Relaxed structures: bilayer Al2Si4O11

The layers stand free in vacuum.

One layer alone (2 Al, 11 O and 4 Si atoms), relaxed in r2SCAN+rVV10:
17
Lattice="5.1862 0.0026 0 -2.7004 4.5528 0 0 0 30.24" pbc="T T F"
O -0.02 1.414 16.327
O -1.139 3.828 16.328
O 2.567 1.69 16.726
Si 1.298 0.735 16.975
Si -1.174 2.345 16.975
O 1.023 0.496 18.569
O -0.832 2.472 18.569
O 3.47 0.169 19.722
Al -0.279 1.023 19.723
Al -0.67 3.868 19.723
O -0.119 2.418 20.877
O -1.971 4.397 20.877
Si 0.224 2.546 22.47
Si -2.248 4.157 22.47
O 1.669 3.204 22.718
O 0.189 1.064 23.118
O -0.93 3.477 23.119
